Relaxed structures: P-3m1 SnS2(0001) on F-43m YPtSb(110)

8 cells of SnS2(0001) on 3 of YPtSb(110), with [1-100] along [001]; the film is strained by +3.5% and −5.0% in the plane and +1.0% along its normal. The learned potential PET-MAD placed the film on the substrate, for up to three pairs of terminations. DFT then relaxed up to 6 Å on each side of the interface, with the rest of the substrate held and the rest of the film rigid, and the same atoms of each slab alone.

The interface (30 Pt, 64 S, 30 Sb, 32 Sn and 30 Y atoms), relaxed in r2SCAN+rVV10:
186
Lattice="0 6.5655 0 -13.9276 0 0 0 0 57.6" pbc="T T F"
Sb -11.607 6.561 6.637
Sb -6.965 6.561 6.637
Sb -2.322 6.561 6.637
Y -11.604 3.272 6.737
Y -6.962 3.272 6.737
Y -2.319 3.272 6.737
Pt -13.925 4.957 6.932
Pt -9.283 4.957 6.932
Pt -4.64 4.957 6.932
Pt -11.609 1.679 9.041
Pt -6.966 1.679 9.041
Pt -2.324 1.679 9.041
Y -9.285 0.022 9.061
Y -4.642 0.022 9.061
Y 0 0.022 9.061
Sb -9.286 3.266 9.067
Sb -4.643 3.266 9.067
Sb -0.001 3.266 9.067
Sb -11.606 0 11.379
Sb -6.964 0 11.379
Sb -2.321 0 11.379
Y -11.606 3.283 11.379
Y -6.964 3.283 11.379
Y -2.321 3.283 11.379
Pt -9.285 4.924 11.379
Pt -4.643 4.924 11.379
Pt 0 4.924 11.379
Y -9.285 0 13.7
Y -4.643 0 13.7
Y 0 0 13.7
Pt -11.606 1.641 13.7
Pt -6.964 1.641 13.7
Pt -2.321 1.641 13.7
Sb -9.285 3.283 13.7
Sb -4.643 3.283 13.7
Sb 0 3.283 13.7
Sb -11.606 0 16.021
Sb -6.964 0 16.021
Sb -2.321 0 16.021
Y -11.606 3.283 16.021
Y -6.964 3.283 16.021
Y -2.321 3.283 16.021
Pt -9.285 4.924 16.021
Pt -4.643 4.924 16.021
Pt 0 4.924 16.021
Y -9.285 0 18.342
Y -4.643 0 18.342
Y 0 0 18.342
Pt -11.606 1.641 18.342
Pt -6.964 1.641 18.342
Pt -2.321 1.641 18.342
Sb -9.285 3.283 18.342
Sb -4.643 3.283 18.342
Sb 0 3.283 18.342
Sb -11.606 0 20.664
Sb -6.964 0 20.664
Sb -2.321 0 20.664
Y -11.606 3.283 20.664
Y -6.964 3.283 20.664
Y -2.321 3.283 20.664
Pt -9.285 4.924 20.664
Pt -4.643 4.924 20.664
Pt 0 4.924 20.664
Y -9.285 0 22.985
Y -4.643 0 22.985
Y 0 0 22.985
Pt -11.606 1.641 22.985
Pt -6.964 1.641 22.985
Pt -2.321 1.641 22.985
Sb -9.285 3.283 22.985
Sb -4.643 3.283 22.985
Sb 0 3.283 22.985
Y -11.591 3.277 25.296
Y -6.962 3.281 25.27
Y -2.336 3.276 25.297
Pt -9.295 4.955 25.317
Pt -4.632 4.955 25.319
Pt 0 4.975 25.288
Sb -6.963 6.498 25.337
Sb -11.593 6.554 25.355
Sb -2.334 6.552 25.357
Pt -6.962 1.585 27.381
Sb -0.001 3.155 27.378
Sb -9.242 3.127 27.486
Sb -4.682 3.122 27.493
Pt -11.574 1.553 27.558
Pt -2.352 1.552 27.556
Y -13.925 6.428 27.821
Y -9.285 6.343 27.877
Y -4.642 6.334 27.884
S -12.129 1.386 29.929
S -1.744 1.385 29.925
S -8.657 1.343 30.136
S -5.214 1.341 30.147
S -6.933 4.846 30.105
S -13.896 4.885 30.069
S -10.415 4.87 30.077
S -3.46 4.87 30.077
Sn -13.9 2.605 31.451
Sn -10.427 2.563 31.587
Sn -6.935 2.597 31.636
Sn -3.444 2.564 31.593
Sn -12.14 5.913 31.678
Sn -8.669 5.866 31.743
Sn -1.732 5.913 31.672
Sn -5.201 5.864 31.751
S -12.188 3.702 32.996
S -1.681 3.707 32.996
S -13.901 0.551 33.054
S -8.703 3.694 33.091
S -5.17 3.693 33.097
S -6.937 0.448 33.178
S -10.412 0.47 33.156
S -3.455 0.466 33.159
S -12.159 1.606 36.127
S -8.677 1.606 36.127
S -5.195 1.606 36.127
S -1.713 1.606 36.127
S -13.9 4.889 36.127
S -10.418 4.889 36.127
S -6.936 4.889 36.127
S -3.454 4.889 36.127
Sn -13.899 2.697 37.604
Sn -10.418 2.697 37.604
Sn -6.936 2.697 37.604
Sn -3.454 2.697 37.604
Sn -12.159 5.98 37.604
Sn -8.677 5.98 37.604
Sn -5.195 5.98 37.604
Sn -1.713 5.98 37.604
S -13.899 0.505 39.08
S -10.417 0.505 39.08
S -6.935 0.505 39.08
S -3.453 0.505 39.08
S -12.158 3.788 39.08
S -8.676 3.788 39.08
S -5.194 3.788 39.08
S -1.712 3.788 39.08
S -12.159 1.606 42.111
S -8.677 1.606 42.111
S -5.195 1.606 42.111
S -1.713 1.606 42.111
S -13.9 4.889 42.111
S -10.418 4.889 42.111
S -6.936 4.889 42.111
S -3.454 4.889 42.111
Sn -13.899 2.697 43.589
Sn -10.418 2.697 43.589
Sn -6.936 2.697 43.589
Sn -3.454 2.697 43.589
Sn -12.159 5.98 43.589
Sn -8.677 5.98 43.589
Sn -5.195 5.98 43.589
Sn -1.713 5.98 43.589
S -13.899 0.505 45.065
S -10.417 0.505 45.065
S -6.935 0.505 45.065
S -3.453 0.505 45.065
S -12.158 3.788 45.065
S -8.676 3.788 45.065
S -5.194 3.788 45.065
S -1.712 3.788 45.065
S -12.153 1.666 48.08
S -8.672 1.666 48.08
S -5.19 1.666 48.08
S -1.708 1.666 48.08
S -13.895 4.949 48.08
S -10.413 4.949 48.08
S -6.931 4.949 48.08
S -3.449 4.949 48.08
Sn -13.892 2.76 49.556
Sn -10.41 2.76 49.556
Sn -6.928 2.76 49.556
Sn -3.446 2.76 49.556
Sn -12.151 6.043 49.556
Sn -8.669 6.043 49.556
Sn -5.187 6.043 49.556
Sn -1.705 6.043 49.556
S -13.891 0.57 51.031
S -10.409 0.57 51.031
S -6.927 0.57 51.031
S -3.445 0.57 51.031
S -12.15 3.852 51.031
S -8.668 3.852 51.031
S -5.186 3.852 51.031
S -1.704 3.852 51.031

The strained slab of P-3m1 SnS2(0001) alone (64 S and 32 Sn atoms), relaxed in r2SCAN+rVV10:
96
Lattice="0 6.5655 0 -13.9276 0 0 0 0 34.56" pbc="T T F"
S -12.158 1.543 6.847
S -8.676 1.543 6.847
S -5.194 1.543 6.847
S -1.712 1.543 6.847
S -13.899 4.826 6.847
S -10.417 4.826 6.847
S -6.935 4.826 6.847
S -3.453 4.826 6.847
Sn -13.898 2.636 8.321
Sn -10.416 2.636 8.321
Sn -6.934 2.636 8.321
Sn -3.452 2.636 8.321
Sn -12.157 5.919 8.321
Sn -8.675 5.919 8.321
Sn -5.193 5.919 8.322
Sn -1.711 5.919 8.322
S -13.898 0.446 9.799
S -10.417 0.446 9.799
S -6.935 0.446 9.799
S -3.453 0.446 9.799
S -12.158 3.728 9.799
S -8.676 3.728 9.799
S -5.194 3.728 9.799
S -1.712 3.728 9.799
S -12.155 1.607 12.808
S -8.674 1.607 12.808
S -5.192 1.607 12.808
S -1.71 1.607 12.808
S -13.896 4.89 12.808
S -10.415 4.89 12.808
S -6.933 4.89 12.808
S -3.451 4.89 12.808
Sn -13.896 2.698 14.286
Sn -10.414 2.698 14.286
Sn -6.932 2.698 14.286
Sn -3.451 2.698 14.286
Sn -12.155 5.98 14.286
Sn -8.673 5.98 14.286
Sn -5.191 5.98 14.286
Sn -1.71 5.98 14.286
S -13.896 0.506 15.762
S -10.414 0.506 15.762
S -6.932 0.506 15.762
S -3.45 0.506 15.762
S -12.155 3.789 15.762
S -8.673 3.789 15.762
S -5.191 3.789 15.762
S -1.709 3.789 15.762
S -12.155 1.607 18.793
S -8.674 1.607 18.793
S -5.192 1.607 18.793
S -1.71 1.607 18.793
S -13.896 4.89 18.793
S -10.415 4.89 18.793
S -6.933 4.89 18.793
S -3.451 4.89 18.793
Sn -13.896 2.698 20.271
Sn -10.414 2.698 20.271
Sn -6.932 2.698 20.271
Sn -3.451 2.698 20.271
Sn -12.155 5.98 20.271
Sn -8.673 5.98 20.271
Sn -5.191 5.98 20.271
Sn -1.71 5.98 20.271
S -13.896 0.506 21.747
S -10.414 0.506 21.747
S -6.932 0.506 21.747
S -3.45 0.506 21.747
S -12.155 3.789 21.747
S -8.673 3.789 21.747
S -5.191 3.789 21.747
S -1.709 3.789 21.747
S -12.15 1.667 24.762
S -8.668 1.667 24.762
S -5.186 1.667 24.762
S -1.705 1.667 24.762
S -13.891 4.95 24.762
S -10.409 4.95 24.762
S -6.927 4.95 24.762
S -3.446 4.95 24.762
Sn -13.889 2.761 26.237
Sn -10.407 2.761 26.237
Sn -6.925 2.761 26.237
Sn -3.443 2.761 26.237
Sn -12.148 6.044 26.237
Sn -8.666 6.044 26.237
Sn -5.184 6.044 26.237
Sn -1.702 6.044 26.237
S -13.888 0.57 27.713
S -10.406 0.57 27.713
S -6.924 0.57 27.713
S -3.442 0.57 27.713
S -12.147 3.853 27.713
S -8.665 3.853 27.713
S -5.183 3.853 27.713
S -1.701 3.853 27.713
